Relaxed structures from a DFT study of interstitial C at the basal ⟨a⟩ edge dislocation in Co (P63/mmc)

They can include metastable forms and reference structures, such as a clean host or a free molecule. Learned potentials proposed many of the starting structures, and made any amorphous part.

The defect in the dipole's cell (CCo744, net moment 1232.2 μB), relaxed in RPBE with the first 494 atoms held:
745
Lattice="39.1538 0 0 0.0682 24.4975 2.1788 0 0 8.7151" pbc="T T T"
Co 9.427 5.296 0.511
Co 12.111 5.293 0.528
Co 4.012 5.225 0.642
Co 6.728 5.303 0.561
Co 14.832 5.261 0.603
Co 19.924 0.987 0.742
Co 1.569 1.085 0.725
Co 17.309 1.12 0.718
Co 4.181 1.202 0.7
Co 14.694 1.227 0.691
Co 6.795 1.272 0.68
Co 9.428 1.291 0.673
Co 12.07 1.279 0.676
Co 25.227 4.828 0.71
Co 27.77 4.785 0.712
Co 30.311 4.782 0.713
Co 32.853 4.818 0.712
Co 22.678 4.904 0.705
Co 35.397 4.888 0.71
Co 20.113 5.01 0.694
Co 37.952 4.985 0.704
Co 1.378 5.101 0.686
Co 17.511 5.135 0.667
Co 22.529 0.862 0.76
Co 5.88 9.446 0.857
Co 10.704 9.447 0.927
Co 8.297 9.457 0.914
Co 13.114 9.45 0.887
Co 8.098 3.301 1.234
Co 10.758 3.294 1.22
Co 2.815 3.167 1.345
Co 16.056 3.208 1.316
Co 5.452 3.277 1.287
Co 13.414 3.287 1.257
Co 23.881 2.838 1.432
Co 26.457 2.773 1.443
Co 21.295 2.939 1.408
Co 36.756 2.914 1.421
Co 0.197 3.033 1.391
Co 18.688 3.068 1.37
Co 26.546 6.84 1.409
Co 29.05 6.818 1.407
Co 31.555 6.834 1.409
Co 24.046 6.899 1.417
Co 34.058 6.886 1.416
Co 21.556 6.989 1.432
Co 36.555 6.968 1.428
Co 39.034 7.077 1.449
Co 24.162 10.996 1.392
Co 21.711 11.099 1.433
Co 21.816 15.221 1.413
Co 19.091 7.109 1.463
Co 2.326 7.209 1.496
Co 16.668 7.256 1.538
Co 19.27 11.233 1.478
Co 38.873 11.199 1.466
Co 2.159 11.333 1.507
Co 16.831 11.371 1.524
Co 19.377 15.364 1.459
Co 4.541 15.55 1.504
Co 16.923 15.485 1.489
Co 7.018 15.61 1.521
Co 9.498 15.634 1.53
Co 11.977 15.621 1.527
Co 14.454 15.571 1.511
Co 4.726 7.351 1.606
Co 4.603 11.448 1.552
Co 7.053 11.51 1.598
Co 9.497 11.519 1.625
Co 11.937 11.513 1.614
Co 14.385 11.471 1.573
Co 7.105 7.394 1.748
Co 14.284 7.38 1.679
Co 9.499 7.357 1.81
Co 11.901 7.366 1.789
Co 8.084 5.301 2.708
Co 10.768 5.293 2.689
Co 13.466 5.29 2.739
Co 2.685 5.163 2.847
Co 16.184 5.202 2.819
Co 5.364 5.279 2.782
Co 24.104 8.946 2.848
Co 26.58 8.887 2.831
Co 21.736 13.16 2.842
Co 23.828 0.813 2.948
Co 21.228 0.921 2.93
Co 0.264 1.021 2.915
Co 2.875 1.147 2.892
Co 18.617 1.054 2.909
Co 5.487 1.244 2.867
Co 16.001 1.18 2.883
Co 8.109 1.286 2.854
Co 10.75 1.288 2.852
Co 13.384 1.26 2.861
Co 26.499 4.802 2.89
Co 29.041 4.779 2.891
Co 31.582 4.795 2.891
Co 34.124 4.849 2.89
Co 23.953 4.862 2.887
Co 36.673 4.933 2.886
Co 0.084 5.042 2.875
Co 21.398 4.954 2.88
Co 18.818 5.07 2.862
Co 21.639 9.041 2.872
Co 36.488 9.019 2.867
Co 38.945 9.135 2.894
Co 19.189 9.169 2.905
Co 2.234 9.27 2.934
Co 19.297 13.301 2.887
Co 2.138 13.397 2.919
Co 16.854 13.429 2.932
Co 19.474 17.422 2.902
Co 17 17.535 2.927
Co 4.494 17.596 2.936
Co 14.507 17.618 2.94
Co 6.996 17.656 2.944
Co 9.501 17.681 2.947
Co 12.005 17.668 2.946
Co 17.234 21.588 2.938
Co 4.356 21.657 2.92
Co 6.929 21.723 2.91
Co 12.077 21.736 2.91
Co 14.652 21.68 2.919
Co 9.502 21.751 2.907
Co 16.754 9.315 2.956
Co 4.665 9.403 2.997
Co 14.325 9.43 3.032
Co 4.591 13.5 2.958
Co 14.402 13.522 2.971
Co 7.047 13.562 2.987
Co 9.499 13.581 2.998
Co 11.949 13.57 2.994
Co 19.834 21.465 2.972
Co 9.501 9.449 3.107
Co 7.091 9.462 3.068
Co 11.908 9.45 3.091
Co 6.774 3.299 3.437
Co 9.428 3.297 3.399
Co 12.088 3.293 3.412
Co 1.503 3.099 3.549
Co 17.375 3.14 3.523
Co 4.133 3.23 3.496
Co 14.736 3.26 3.465
Co 25.169 2.801 3.617
Co 22.59 2.884 3.6
Co 19.995 3.001 3.57
Co 38.051 2.971 3.586
Co 27.798 6.824 3.586
Co 30.302 6.821 3.586
Co 22.799 6.94 3.602
Co 25.295 6.865 3.591
Co 32.807 6.855 3.591
Co 35.308 6.923 3.6
Co 20.319 7.046 3.622
Co 37.798 7.02 3.615
Co 1.109 7.141 3.646
Co 22.936 11.042 3.591
Co 20.49 11.164 3.634
Co 20.598 15.294 3.617
Co 3.142 19.59 3.646
Co 15.861 19.616 3.647
Co 5.689 19.667 3.643
Co 8.231 19.712 3.642
Co 10.772 19.718 3.642
Co 13.314 19.685 3.644
Co 21.213 23.411 3.63
Co 18.601 23.545 3.607
Co 3.012 23.633 3.595
Co 5.606 23.722 3.579
Co 13.402 23.739 3.573
Co 15.998 23.662 3.589
Co 8.2 23.768 3.565
Co 10.802 23.773 3.561
Co 17.873 7.18 3.671
Co 3.531 7.281 3.721
Co 0.939 11.266 3.665
Co 18.051 11.304 3.68
Co 3.38 11.396 3.708
Co 15.61 11.429 3.727
Co 18.152 15.428 3.654
Co 3.305 15.506 3.672
Co 15.69 15.533 3.68
Co 5.779 15.585 3.692
Co 8.258 15.627 3.706
Co 10.738 15.632 3.709
Co 13.216 15.601 3.699
Co 21.01 19.397 3.677
Co 18.421 19.517 3.656
Co 15.473 7.331 3.782
Co 5.828 11.487 3.755
Co 8.277 11.519 3.794
Co 10.717 11.517 3.803
Co 13.16 11.499 3.775
Co 5.916 7.396 3.861
Co 13.095 7.382 3.925
Co 8.299 7.373 3.97
Co 10.701 7.354 3.988
Co 6.728 5.302 4.919
Co 9.427 5.296 4.868
Co 12.111 5.294 4.886
Co 14.694 1.227 5.049
Co 6.795 1.272 5.037
Co 9.428 1.291 5.031
Co 12.07 1.279 5.034
Co 1.378 5.101 5.043
Co 17.511 5.135 5.024
Co 4.011 5.226 4.999
Co 14.831 5.261 4.96
Co 25.342 8.911 5.017
Co 27.82 8.871 5.004
Co 22.87 8.989 5.038
Co 22.956 13.097 4.997
Co 20.517 13.23 5.044
Co 22.529 0.862 5.118
Co 19.924 0.987 5.099
Co 1.569 1.085 5.083
Co 17.309 1.12 5.075
Co 4.181 1.202 5.058
Co 25.227 4.828 5.067
Co 27.77 4.785 5.07
Co 30.311 4.782 5.07
Co 32.853 4.818 5.07
Co 22.678 4.904 5.063
Co 35.397 4.888 5.068
Co 20.113 5.01 5.052
Co 37.952 4.985 5.061
Co 20.412 9.102 5.065
Co 37.719 9.074 5.058
Co 1.014 9.201 5.09
Co 17.97 9.241 5.106
Co 3.45 9.34 5.14
Co 18.077 13.368 5.088
Co 3.363 13.453 5.117
Co 15.628 13.481 5.131
Co 20.697 17.355 5.057
Co 18.241 17.482 5.096
Co 3.245 17.555 5.109
Co 5.744 17.63 5.119
Co 13.257 17.647 5.123
Co 15.755 17.58 5.113
Co 8.248 17.673 5.125
Co 10.753 17.679 5.126
Co 18.531 21.53 5.132
Co 3.067 21.612 5.108
Co 15.941 21.639 5.106
Co 5.642 21.695 5.093
Co 8.215 21.742 5.087
Co 10.789 21.749 5.087
Co 13.364 21.713 5.092
Co 5.88 9.446 5.214
Co 15.539 9.382 5.171
Co 13.114 9.45 5.245
Co 5.819 13.536 5.153
Co 8.274 13.576 5.174
Co 10.724 13.579 5.176
Co 13.175 13.552 5.164
Co 21.144 21.395 5.174
Co 10.704 9.447 5.285
Co 8.297 9.457 5.272
Co 5.452 3.278 5.645
Co 8.099 3.301 5.591
Co 10.759 3.294 5.577
Co 13.414 3.287 5.615
Co 0.197 3.033 5.748
Co 18.688 3.068 5.727
Co 2.815 3.167 5.703
Co 16.056 3.208 5.674
Co 24.162 10.996 5.749
Co 6.902 23.75 5.75
Co 9.5 23.775 5.739
Co 12.103 23.761 5.744
Co 23.881 2.838 5.789
Co 26.457 2.773 5.801
Co 21.295 2.939 5.766
Co 36.756 2.914 5.778
Co 26.546 6.84 5.767
Co 29.05 6.818 5.765
Co 31.555 6.834 5.767
Co 24.046 6.899 5.774
Co 34.058 6.886 5.774
Co 21.556 6.989 5.789
Co 36.555 6.968 5.786
Co 19.091 7.109 5.82
Co 39.034 7.077 5.806
Co 21.711 11.099 5.791
Co 19.27 11.233 5.835
Co 38.873 11.199 5.823
Co 21.816 15.221 5.771
Co 19.377 15.364 5.816
Co 16.923 15.485 5.847
Co 19.71 19.459 5.843
Co 4.416 19.633 5.823
Co 17.138 19.57 5.829
Co 6.96 19.694 5.821
Co 9.501 19.72 5.82
Co 12.043 19.706 5.822
Co 14.587 19.655 5.824
Co 22.522 23.348 5.822
Co 19.906 23.478 5.797
Co 1.712 23.575 5.783
Co 17.298 23.608 5.777
Co 4.309 23.683 5.766
Co 14.7 23.706 5.76
Co 2.326 7.209 5.854
Co 16.668 7.256 5.895
Co 2.159 11.333 5.865
Co 4.603 11.448 5.91
Co 16.831 11.371 5.882
Co 14.385 11.471 5.93
Co 4.541 15.55 5.861
Co 7.018 15.61 5.879
Co 9.498 15.634 5.888
Co 11.977 15.621 5.884
Co 14.454 15.571 5.869
Co 4.726 7.352 5.964
Co 14.284 7.38 6.036
Co 7.053 11.51 5.956
Co 9.497 11.519 5.982
Co 11.937 11.513 5.972
Co 7.105 7.393 6.106
Co 11.901 7.366 6.147
Co 9.498 7.357 6.167
Co 10.768 5.293 7.047
Co 5.364 5.28 7.14
Co 8.084 5.301 7.065
Co 13.467 5.29 7.097
Co 2.875 1.147 7.249
Co 5.487 1.244 7.225
Co 16.001 1.18 7.24
Co 8.109 1.286 7.211
Co 10.75 1.288 7.21
Co 13.385 1.26 7.218
Co 26.499 4.802 7.247
Co 29.041 4.779 7.249
Co 31.582 4.795 7.249
Co 34.124 4.849 7.248
Co 23.953 4.862 7.244
Co 36.673 4.933 7.244
Co 0.084 5.042 7.233
Co 21.398 4.954 7.237
Co 18.818 5.07 7.22
Co 2.685 5.163 7.205
Co 16.184 5.202 7.176
Co 24.104 8.946 7.205
Co 26.58 8.887 7.188
Co 21.639 9.041 7.229
Co 36.488 9.019 7.225
Co 21.736 13.16 7.199
Co 19.297 13.3 7.245
Co 23.828 0.813 7.305
Co 21.228 0.921 7.288
Co 0.264 1.021 7.273
Co 18.617 1.054 7.266
Co 38.945 9.135 7.252
Co 19.189 9.169 7.262
Co 2.234 9.27 7.291
Co 16.754 9.314 7.314
Co 2.138 13.397 7.276
Co 16.854 13.429 7.289
Co 4.591 13.5 7.315
Co 14.402 13.522 7.328
Co 7.047 13.562 7.345
Co 19.474 17.422 7.259
Co 17.001 17.535 7.285
Co 4.494 17.596 7.293
Co 14.507 17.618 7.297
Co 6.996 17.656 7.302
Co 9.501 17.681 7.305
Co 12.005 17.668 7.304
Co 19.834 21.465 7.33
Co 17.234 21.588 7.296
Co 4.356 21.658 7.278
Co 6.929 21.723 7.268
Co 12.077 21.736 7.267
Co 14.652 21.68 7.276
Co 9.502 21.751 7.265
Co 4.665 9.403 7.354
Co 14.325 9.43 7.389
Co 7.091 9.461 7.426
Co 11.908 9.45 7.449
Co 9.499 13.581 7.356
Co 11.949 13.57 7.351
Co 9.501 9.449 7.464
Co 6.773 3.299 7.794
Co 9.428 3.296 7.756
Co 12.088 3.293 7.769
Co 14.736 3.26 7.823
Co 19.995 3.001 7.927
Co 38.051 2.971 7.944
Co 1.503 3.099 7.906
Co 17.375 3.14 7.881
Co 4.133 3.23 7.853
Co 27.798 6.824 7.944
Co 30.302 6.821 7.944
Co 25.295 6.865 7.948
Co 32.807 6.855 7.948
Co 22.936 11.042 7.948
Co 5.605 23.722 7.937
Co 13.402 23.739 7.93
Co 15.998 23.662 7.947
Co 8.2 23.768 7.922
Co 10.802 23.773 7.919
Co 25.169 2.801 7.975
Co 22.59 2.884 7.958
Co 22.799 6.94 7.959
Co 35.308 6.923 7.958
Co 20.319 7.046 7.98
Co 37.798 7.02 7.973
Co 1.109 7.141 8.003
Co 17.873 7.18 8.028
Co 20.49 11.164 7.992
Co 0.939 11.266 8.022
Co 18.051 11.304 8.037
Co 20.598 15.294 7.975
Co 18.152 15.428 8.011
Co 3.305 15.506 8.03
Co 15.69 15.532 8.037
Co 5.779 15.585 8.049
Co 21.01 19.397 8.035
Co 18.421 19.517 8.013
Co 3.142 19.59 8.003
Co 15.861 19.616 8.005
Co 5.689 19.667 8
Co 8.231 19.712 7.999
Co 10.772 19.718 8
Co 13.314 19.685 8.001
Co 21.214 23.411 7.987
Co 18.601 23.545 7.965
Co 3.012 23.633 7.953
Co 3.531 7.281 8.078
Co 15.473 7.33 8.139
Co 3.38 11.396 8.066
Co 15.61 11.429 8.085
Co 5.828 11.487 8.112
Co 13.16 11.5 8.132
Co 8.258 15.627 8.063
Co 10.738 15.632 8.067
Co 13.216 15.601 8.056
Co 5.916 7.397 8.218
Co 8.276 11.519 8.152
Co 10.717 11.517 8.16
Co 8.298 7.372 8.327
Co 10.701 7.354 8.346
Co 13.095 7.382 8.282
Co 25.342 8.911 9.374
Co 27.82 8.871 9.362
Co 22.87 8.989 9.395
Co 20.412 9.102 9.423
Co 37.719 9.074 9.416
Co 1.014 9.201 9.448
Co 22.956 13.097 9.354
Co 20.517 13.23 9.401
Co 18.077 13.368 9.446
Co 20.697 17.355 9.415
Co 5.642 21.695 9.45
Co 8.215 21.742 9.444
Co 10.789 21.749 9.444
Co 13.364 21.713 9.449
Co 17.97 9.241 9.464
Co 3.45 9.34 9.498
Co 15.539 9.382 9.529
Co 3.363 13.453 9.475
Co 5.819 13.536 9.511
Co 15.628 13.481 9.489
Co 8.274 13.576 9.531
Co 10.724 13.579 9.534
Co 13.175 13.551 9.521
Co 18.241 17.482 9.453
Co 3.245 17.555 9.466
Co 5.744 17.63 9.477
Co 13.257 17.647 9.48
Co 15.755 17.58 9.471
Co 8.248 17.673 9.482
Co 10.753 17.679 9.484
Co 21.144 21.395 9.532
Co 18.531 21.53 9.49
Co 3.066 21.612 9.465
Co 15.941 21.639 9.463
Co 1.712 23.575 10.14
Co 17.298 23.608 10.134
Co 4.309 23.683 10.124
Co 6.902 23.75 10.108
Co 14.7 23.706 10.117
Co 9.5 23.776 10.097
Co 12.103 23.761 10.102
Co 19.71 19.459 10.2
Co 4.416 19.632 10.18
Co 17.138 19.57 10.187
Co 6.96 19.694 10.178
Co 9.501 19.72 10.178
Co 12.043 19.706 10.179
Co 14.587 19.655 10.181
Co 22.522 23.348 10.18
Co 19.906 23.478 10.154
Co 38.114 0.956 0.747
Co 27.72 0.738 0.793
Co 30.324 0.728 0.795
Co 25.123 0.777 0.778
Co 32.921 0.762 0.78
Co 35.514 0.841 0.765
Co 24.247 15.089 1.347
Co 29.031 2.75 1.447
Co 31.605 2.766 1.446
Co 34.177 2.823 1.438
Co 26.616 10.936 1.364
Co 29.066 10.917 1.356
Co 31.516 10.93 1.359
Co 33.974 10.973 1.385
Co 36.428 11.069 1.424
Co 36.345 15.189 1.401
Co 38.781 15.33 1.451
Co 2.076 15.454 1.481
Co 30.204 19.273 1.728
Co 26.67 17.114 2.597
Co 29.048 17.126 2.566
Co 31.484 17.1 2.599
Co 26.629 12.988 2.75
Co 29.072 12.984 2.728
Co 31.515 12.977 2.746
Co 24.295 17.136 2.726
Co 33.9 17.083 2.702
Co 29.058 8.864 2.823
Co 31.538 8.878 2.829
Co 34.017 8.928 2.845
Co 24.179 13.046 2.795
Co 33.965 13.019 2.787
Co 36.413 13.127 2.829
Co 36.27 17.25 2.828
Co 21.908 17.28 2.845
Co 36.814 0.895 2.934
Co 38.851 13.265 2.877
Co 38.695 17.391 2.894
Co 2.005 17.507 2.921
Co 1.774 21.559 2.94
Co 29.022 0.728 2.975
Co 31.623 0.739 2.967
Co 26.42 0.75 2.963
Co 34.218 0.796 2.95
Co 22.456 21.326 3.019
Co 35.697 21.294 3.024
Co 38.327 21.433 2.973
Co 25.091 21.223 3.074
Co 27.741 21.205 3.121
Co 30.393 21.222 3.15
Co 33.059 21.198 3.088
Co 27.872 15.043 3.437
Co 30.283 15.045 3.425
Co 27.841 10.924 3.537
Co 30.29 10.917 3.533
Co 32.744 10.943 3.548
Co 32.701 15.037 3.47
Co 25.459 15.052 3.489
Co 35.134 15.11 3.549
Co 27.743 2.758 3.624
Co 30.318 2.753 3.626
Co 32.891 2.789 3.622
Co 35.465 2.864 3.609
Co 25.389 10.96 3.555
Co 35.202 11.016 3.583
Co 37.652 11.132 3.624
Co 23.03 15.148 3.563
Co 37.561 15.26 3.608
Co 0.849 15.396 3.647
Co 36.953 23.38 3.635
Co 0.41 23.511 3.613
Co 34.481 19.228 3.743
Co 23.651 19.266 3.731
Co 37.148 19.366 3.675
Co 0.585 19.488 3.654
Co 26.437 23.229 3.677
Co 29.069 23.216 3.683
Co 31.723 23.223 3.676
Co 23.825 23.295 3.657
Co 34.339 23.271 3.66
Co 26.362 19.203 3.813
Co 29.032 19.198 3.886
Co 31.724 19.217 3.852
Co 27.869 17.13 4.746
Co 30.278 17.136 4.734
Co 25.487 17.108 4.831
Co 32.681 17.11 4.788
Co 27.851 12.98 4.914
Co 30.29 12.973 4.91
Co 32.74 12.991 4.942
Co 35.068 17.168 4.944
Co 30.298 8.866 5.003
Co 32.778 8.897 5.015
Co 35.255 8.967 5.034
Co 25.404 13.01 4.95
Co 35.19 13.068 4.988
Co 37.631 13.197 5.033
Co 23.109 17.205 4.973
Co 37.472 17.322 5.046
Co 27.718 0.736 5.148
Co 25.122 0.778 5.133
Co 32.921 0.762 5.138
Co 35.516 0.841 5.12
Co 38.115 0.957 5.103
Co 0.917 13.332 5.076
Co 0.767 17.452 5.089
Co 0.477 21.499 5.134
Co 30.324 0.728 5.151
Co 34.38 21.237 5.234
Co 23.773 21.264 5.225
Co 37.018 21.365 5.173
Co 26.409 21.207 5.278
Co 29.064 21.206 5.321
Co 31.731 21.204 5.302
Co 26.668 15.041 5.639
Co 31.487 15.036 5.609
Co 29.079 15.054 5.603
Co 26.615 10.937 5.723
Co 29.066 10.916 5.713
Co 31.517 10.923 5.715
Co 33.973 10.973 5.741
Co 24.246 15.088 5.705
Co 33.909 15.07 5.681
Co 29.031 2.75 5.804
Co 31.605 2.765 5.804
Co 34.177 2.822 5.795
Co 36.427 11.071 5.782
Co 36.342 15.186 5.761
Co 38.778 15.33 5.808
Co 2.075 15.454 5.839
Co 38.449 19.428 5.84
Co 1.866 19.542 5.827
Co 33.033 23.241 5.849
Co 25.131 23.256 5.847
Co 35.647 23.324 5.824
Co 38.259 23.446 5.802
Co 25.006 19.219 5.949
Co 22.318 19.33 5.877
Co 35.837 19.298 5.873
Co 27.753 23.22 5.857
Co 30.399 23.213 5.857
Co 27.702 19.2 6.024
Co 30.4 19.201 6.027
Co 33.116 19.207 5.953
Co 29.082 17.15 6.908
Co 31.493 17.103 6.905
Co 26.682 17.112 6.956
Co 33.876 17.133 7.038
Co 26.629 12.99 7.109
Co 29.069 12.977 7.085
Co 31.509 12.972 7.097
Co 33.972 13.017 7.138
Co 24.302 17.138 7.082
Co 29.058 8.863 7.181
Co 31.537 8.877 7.186
Co 34.017 8.928 7.203
Co 24.18 13.046 7.153
Co 36.413 13.132 7.189
Co 38.851 13.266 7.234
Co 36.264 17.247 7.184
Co 21.909 17.28 7.202
Co 38.691 17.39 7.25
Co 29.019 0.729 7.33
Co 31.623 0.737 7.324
Co 26.418 0.754 7.321
Co 34.219 0.797 7.307
Co 36.814 0.897 7.292
Co 2.004 17.506 7.278
Co 38.329 21.434 7.33
Co 1.774 21.559 7.297
Co 25.088 21.226 7.431
Co 33.063 21.213 7.445
Co 22.455 21.326 7.376
Co 35.709 21.303 7.375
Co 27.722 21.216 7.472
Co 30.394 21.205 7.489
Co 30.287 15.048 7.776
Co 32.692 15.005 7.802
Co 25.46 15.053 7.847
Co 27.879 15.053 7.796
Co 27.842 10.923 7.895
Co 30.291 10.915 7.892
Co 32.744 10.942 7.903
Co 25.389 10.961 7.912
Co 35.2 11.014 7.939
Co 23.031 15.149 7.92
Co 35.118 15.125 7.905
Co 27.743 2.758 7.982
Co 30.318 2.752 7.984
Co 32.891 2.789 7.979
Co 35.465 2.864 7.967
Co 37.651 11.132 7.981
Co 37.557 15.26 7.965
Co 0.847 15.395 8.004
Co 37.153 19.366 8.033
Co 0.586 19.487 8.011
Co 26.436 23.236 8.035
Co 29.072 23.218 8.035
Co 31.718 23.218 8.032
Co 23.825 23.296 8.014
Co 34.343 23.275 8.016
Co 36.955 23.384 7.993
Co 0.41 23.512 7.97
Co 31.755 19.224 8.145
Co 23.65 19.266 8.086
Co 34.518 19.256 8.072
Co 26.355 19.204 8.165
Co 28.999 19.225 8.188
Co 32.758 16.98 9.132
Co 27.874 17.146 9.101
Co 30.266 17.115 9.077
Co 25.486 17.11 9.189
Co 25.405 13.011 9.308
Co 27.851 12.982 9.271
Co 30.29 12.979 9.263
Co 32.743 12.986 9.294
Co 35.196 13.064 9.34
Co 23.109 17.205 9.329
Co 35.085 17.189 9.307
Co 30.298 8.867 9.361
Co 32.778 8.9 9.372
Co 35.255 8.967 9.392
Co 37.634 13.197 9.391
Co 0.918 13.332 9.433
Co 37.482 17.323 9.404
Co 0.77 17.452 9.445
Co 37.019 21.367 9.532
Co 0.477 21.499 9.491
Co 26.406 21.211 9.637
Co 29.04 21.242 9.646
Co 23.771 21.264 9.582
Co 34.391 21.258 9.58
Co 31.725 21.232 9.661
C 31.629 18.293 9.799
Co 26.672 15.045 9.993
Co 31.494 15.011 9.977
Co 29.082 15.055 9.96
Co 33.925 15.038 10.051
Co 22.318 19.33 10.235
Co 35.84 19.306 10.236
Co 38.454 19.43 10.199
Co 1.867 19.542 10.185
Co 27.744 23.23 10.222
Co 30.393 23.216 10.217
Co 33.036 23.24 10.206
Co 25.128 23.257 10.206
Co 35.651 23.328 10.186
Co 38.261 23.447 10.16
Co 24.997 19.219 10.307
Co 33.222 19.214 10.31
Co 27.679 19.208 10.378
